Relaxed structures: LiZn2GaSe4

In LiZn2GaSe4, one Ga atom in 4 was replaced by Al, Ti or Sn. All runs used one cell of 32 atoms, in which the atoms and the lattice relaxed.

LiZn2GaSe4 (I-42m), relaxed in r2SCAN:
{"group": "I-42m", "cell": {"a": 5.738, "c": 11.136}, "sites": [["Ga", "2b", 0, 0, 0.5], ["Li", "2a", 0, 0, 0], ["Se", "8i", 0.243, 0.243, 0.3749], ["Zn", "4d", 0, 0.5, 0.25]]}

LiZn2GaSe4 (I-42m), relaxed in PBEsol:
{"group": "I-42m", "cell": {"a": 5.704, "c": 11.09}, "sites": [["Ga", "2b", 0, 0, 0.5], ["Li", "2a", 0, 0, 0], ["Se", "8i", 0.2445, 0.2445, 0.3747], ["Zn", "4d", 0, 0.5, 0.25]]}

LiZn2GaSe4 (I-42m), relaxed in r2SCAN+D3(BJ):
{"group": "I-42m", "cell": {"a": 5.7, "c": 11.075}, "sites": [["Ga", "2b", 0, 0, 0.5], ["Li", "2a", 0, 0, 0], ["Se", "8i", 0.2441, 0.2441, 0.3753], ["Zn", "4d", 0, 0.5, 0.25]]}

LiZn2GaSe4 (I-42m), relaxed in PBE0:
{"group": "I-42m", "cell": {"a": 5.755, "c": 11.172}, "sites": [["Ga", "2b", 0, 0, 0.5], ["Li", "2a", 0, 0, 0], ["Se", "8i", 0.2427, 0.2427, 0.3755], ["Zn", "4d", 0, 0.5, 0.25]]}

Al substituting for Ga in LiZn2GaSe4 (I-42m), 1 in 4, relaxed in r2SCAN:
{"group": "I-4m2", "cell": {"a": 8.114, "c": 22.255}, "sites": [["Al", "2a", 0, 0, 0], ["Ga", "2b", 0, 0, 0.5], ["Ga", "2c", 0, 0.5, 0.25], ["Ga", "2d", 0, 0.5, 0.75], ["Li", "4e", 0, 0, 0.2501], ["Li", "4f", 0, 0.5, 0.5006], ["Se", "8i", 0, 0.2411, 0.9379], ["Se", "8i", 0, 0.2432, 0.4376], ["Se", "8i", 0, 0.257, 0.1874], ["Se", "8i", 0, 0.257, 0.6874], ["Zn", "16j", 0.2499, 0.2501, 0.6249]]}

Al substituting for Ga in LiZn2GaSe4 (I-42m), 1 in 4, relaxed in PBEsol:
{"group": "I-4m2", "cell": {"a": 8.068, "c": 22.158}, "sites": [["Al", "2a", 0, 0, 0], ["Ga", "2b", 0, 0, 0.5], ["Ga", "2c", 0, 0.5, 0.25], ["Ga", "2d", 0, 0.5, 0.75], ["Li", "4e", 0, 0, 0.25], ["Li", "4f", 0, 0.5, 0.5005], ["Se", "8i", 0, 0.2429, 0.9377], ["Se", "8i", 0, 0.2447, 0.4375], ["Se", "8i", 0, 0.2554, 0.6873], ["Se", "8i", 0, 0.2555, 0.1873], ["Zn", "16j", 0.2499, 0.25, 0.6249]]}

Al substituting for Ga in LiZn2GaSe4 (I-42m), 1 in 4, relaxed in r2SCAN+D3(BJ):
{"group": "I-4m2", "cell": {"a": 8.061, "c": 22.131}, "sites": [["Al", "2a", 0, 0, 0], ["Ga", "2b", 0, 0, 0.5], ["Ga", "2c", 0, 0.5, 0.25], ["Ga", "2d", 0, 0.5, 0.75], ["Li", "4e", 0, 0, 0.25], ["Li", "4f", 0, 0.5, 0.5006], ["Se", "8i", 0, 0.2422, 0.938], ["Se", "8i", 0, 0.2443, 0.4377], ["Se", "8i", 0, 0.2558, 0.1876], ["Se", "8i", 0, 0.2559, 0.6876], ["Zn", "16j", 0.2499, 0.2501, 0.6249]]}

Al substituting for Ga in LiZn2GaSe4 (I-42m), 1 in 4, relaxed in HSE06:
{"group": "I-4m2", "cell": {"a": 8.145, "c": 22.337}, "sites": [["Al", "2a", 0, 0, 0], ["Ga", "2b", 0, 0, 0.5], ["Ga", "2c", 0, 0.5, 0.25], ["Ga", "2d", 0, 0.5, 0.75], ["Li", "4e", 0, 0, 0.2501], ["Li", "4f", 0, 0.5, 0.5005], ["Se", "8i", 0, 0.2407, 0.9383], ["Se", "8i", 0, 0.2429, 0.4379], ["Se", "8i", 0, 0.2572, 0.1878], ["Se", "8i", 0, 0.2574, 0.6876], ["Zn", "16j", 0.2498, 0.25, 0.8751]]}

Al substituting for Ga in LiZn2GaSe4 (I-42m), 1 in 4, relaxed in PBE0:
{"group": "I-4m2", "cell": {"a": 8.138, "c": 22.321}, "sites": [["Al", "2a", 0, 0, 0], ["Ga", "2b", 0, 0, 0.5], ["Ga", "2c", 0, 0.5, 0.25], ["Ga", "2d", 0, 0.5, 0.75], ["Li", "4e", 0, 0, 0.2501], ["Li", "4f", 0, 0.5, 0.5005], ["Se", "8i", 0, 0.2408, 0.9383], ["Se", "8i", 0, 0.2429, 0.4379], ["Se", "8i", 0, 0.2572, 0.1878], ["Se", "8i", 0, 0.2574, 0.6876], ["Zn", "16j", 0.2498, 0.25, 0.8751]]}

Ti substituting for Ga in LiZn2GaSe4 (I-42m), 1 in 4, spin-polarized, relaxed in r2SCAN:
{"group": "I-4m2", "cell": {"a": 8.104, "c": 22.522}, "sites": [["Ga", "2b", 0, 0, 0.5], ["Ga", "2c", 0, 0.5, 0.25], ["Ga", "2d", 0, 0.5, 0.75], ["Li", "4e", 0, 0, 0.2472], ["Li", "4f", 0, 0.5, 0.5016], ["Se", "8i", 0, 0.2431, 0.4376], ["Se", "8i", 0, 0.2441, 0.934], ["Se", "8i", 0, 0.2537, 0.6894], ["Se", "8i", 0, 0.2592, 0.187], ["Ti", "2a", 0, 0, 0], ["Zn", "16j", 0.2468, 0.2471, 0.6263]]}

Ti substituting for Ga in LiZn2GaSe4 (I-42m), 1 in 4, spin-polarized, relaxed in PBEsol:
{"group": "I-4m2", "cell": {"a": 8.055, "c": 22.4}, "sites": [["Ga", "2b", 0, 0, 0.5], ["Ga", "2c", 0, 0.5, 0.25], ["Ga", "2d", 0, 0.5, 0.75], ["Li", "4e", 0, 0, 0.2473], ["Li", "4f", 0, 0.5, 0.5017], ["Se", "8i", 0, 0.2436, 0.9346], ["Se", "8i", 0, 0.2449, 0.4376], ["Se", "8i", 0, 0.2524, 0.6892], ["Se", "8i", 0, 0.2575, 0.1868], ["Ti", "2a", 0, 0, 0], ["Zn", "16j", 0.247, 0.2471, 0.626]]}

Ti substituting for Ga in LiZn2GaSe4 (I-42m), 1 in 4, spin-polarized, relaxed in r2SCAN+D3(BJ):
{"group": "I-4m2", "cell": {"a": 8.048, "c": 22.398}, "sites": [["Ga", "2b", 0, 0, 0.5], ["Ga", "2c", 0, 0.5, 0.25], ["Ga", "2d", 0, 0.5, 0.75], ["Li", "4e", 0, 0, 0.247], ["Li", "4f", 0, 0.5, 0.5016], ["Se", "8i", 0, 0.2443, 0.4379], ["Se", "8i", 0, 0.2454, 0.9342], ["Se", "8i", 0, 0.2524, 0.6897], ["Se", "8i", 0, 0.2582, 0.1871], ["Ti", "2a", 0, 0, 0], ["Zn", "16j", 0.2467, 0.2469, 0.6262]]}

Ti substituting for Ga in LiZn2GaSe4 (I-42m), 1 in 4, spin-polarized, relaxed in HSE06:
{"group": "I-4m2", "cell": {"a": 8.139, "c": 22.594}, "sites": [["Ga", "2b", 0, 0, 0.5], ["Ga", "2c", 0, 0.5, 0.25], ["Ga", "2d", 0, 0.5, 0.75], ["Li", "4e", 0, 0, 0.2473], ["Li", "4f", 0, 0.5, 0.5015], ["Se", "8i", 0, 0.2427, 0.4379], ["Se", "8i", 0, 0.2443, 0.9344], ["Se", "8i", 0, 0.2542, 0.6897], ["Se", "8i", 0, 0.2594, 0.1873], ["Ti", "2a", 0, 0, 0], ["Zn", "16j", 0.247, 0.2471, 0.6262]]}

Ti substituting for Ga in LiZn2GaSe4 (I-42m), 1 in 4, spin-polarized, relaxed in PBE0:
{"group": "I-4m2", "cell": {"a": 8.131, "c": 22.577}, "sites": [["Ga", "2b", 0, 0, 0.5], ["Ga", "2c", 0, 0.5, 0.25], ["Ga", "2d", 0, 0.5, 0.75], ["Li", "4e", 0, 0, 0.2473], ["Li", "4f", 0, 0.5, 0.5015], ["Se", "8i", 0, 0.2427, 0.4379], ["Se", "8i", 0, 0.2444, 0.9343], ["Se", "8i", 0, 0.2541, 0.6897], ["Se", "8i", 0, 0.2594, 0.1873], ["Ti", "2a", 0, 0, 0], ["Zn", "16j", 0.247, 0.2471, 0.6263]]}

Sn substituting for Ga in LiZn2GaSe4 (I-42m), 1 in 4, spin-polarized, relaxed in r2SCAN:
{"group": "I-4m2", "cell": {"a": 8.131, "c": 22.684}, "sites": [["Ga", "2b", 0, 0, 0.5], ["Ga", "2c", 0, 0.5, 0.25], ["Ga", "2d", 0, 0.5, 0.75], ["Li", "4e", 0, 0, 0.2438], ["Li", "4f", 0, 0.5, 0.0024], ["Se", "8i", 0, 0.2403, 0.4366], ["Se", "8i", 0, 0.25, 0.6922], ["Se", "8i", 0, 0.2615, 0.186], ["Se", "8i", 0, 0.2689, 0.9304], ["Sn", "2a", 0, 0, 0], ["Zn", "16j", 0.2429, 0.2455, 0.6278]]}

Sn substituting for Ga in LiZn2GaSe4 (I-42m), 1 in 4, spin-polarized, relaxed in PBEsol:
{"group": "I-4m2", "cell": {"a": 8.078, "c": 22.586}, "sites": [["Ga", "2b", 0, 0, 0.5], ["Ga", "2c", 0, 0.5, 0.25], ["Ga", "2d", 0, 0.5, 0.75], ["Li", "4e", 0, 0, 0.2435], ["Li", "4f", 0, 0.5, 0.0032], ["Se", "8i", 0, 0.2414, 0.4364], ["Se", "8i", 0, 0.2483, 0.6921], ["Se", "8i", 0, 0.2601, 0.1858], ["Se", "8i", 0, 0.2712, 0.9307], ["Sn", "2a", 0, 0, 0], ["Zn", "16j", 0.2428, 0.2457, 0.6277]]}

Sn substituting for Ga in LiZn2GaSe4 (I-42m), 1 in 4, spin-polarized, relaxed in r2SCAN+D3(BJ):
{"group": "I-4m2", "cell": {"a": 8.076, "c": 22.552}, "sites": [["Ga", "2b", 0, 0, 0.5], ["Ga", "2c", 0, 0.5, 0.25], ["Ga", "2d", 0, 0.5, 0.75], ["Li", "4e", 0, 0, 0.2436], ["Li", "4f", 0, 0.5, 0.0028], ["Se", "8i", 0, 0.2413, 0.4368], ["Se", "8i", 0, 0.2487, 0.6924], ["Se", "8i", 0, 0.2605, 0.1861], ["Se", "8i", 0, 0.2705, 0.9307], ["Sn", "2a", 0, 0, 0], ["Zn", "16j", 0.2428, 0.2455, 0.6278]]}

Sn substituting for Ga in LiZn2GaSe4 (I-42m), 1 in 4, spin-polarized, relaxed in HSE06:
{"group": "I-4m2", "cell": {"a": 8.165, "c": 22.758}, "sites": [["Ga", "2b", 0, 0, 0.5], ["Ga", "2c", 0, 0.5, 0.25], ["Ga", "2d", 0, 0.5, 0.75], ["Li", "4e", 0, 0, 0.244], ["Li", "4f", 0, 0.5, 0.0021], ["Se", "8i", 0, 0.2401, 0.437], ["Se", "8i", 0, 0.2506, 0.6923], ["Se", "8i", 0, 0.2617, 0.1864], ["Se", "8i", 0, 0.2678, 0.9309], ["Sn", "2a", 0, 0, 0], ["Zn", "16j", 0.2431, 0.2455, 0.6277]]}

Sn substituting for Ga in LiZn2GaSe4 (I-42m), 1 in 4, spin-polarized, relaxed in PBE0:
{"group": "I-4m2", "cell": {"a": 8.156, "c": 22.742}, "sites": [["Ga", "2b", 0, 0, 0.5], ["Ga", "2c", 0, 0.5, 0.25], ["Ga", "2d", 0, 0.5, 0.75], ["Li", "4e", 0, 0, 0.244], ["Li", "4f", 0, 0.5, 0.0022], ["Se", "8i", 0, 0.2401, 0.437], ["Se", "8i", 0, 0.2505, 0.6923], ["Se", "8i", 0, 0.2617, 0.1864], ["Se", "8i", 0, 0.268, 0.931], ["Sn", "2a", 0, 0, 0], ["Zn", "16j", 0.243, 0.2455, 0.6277]]}
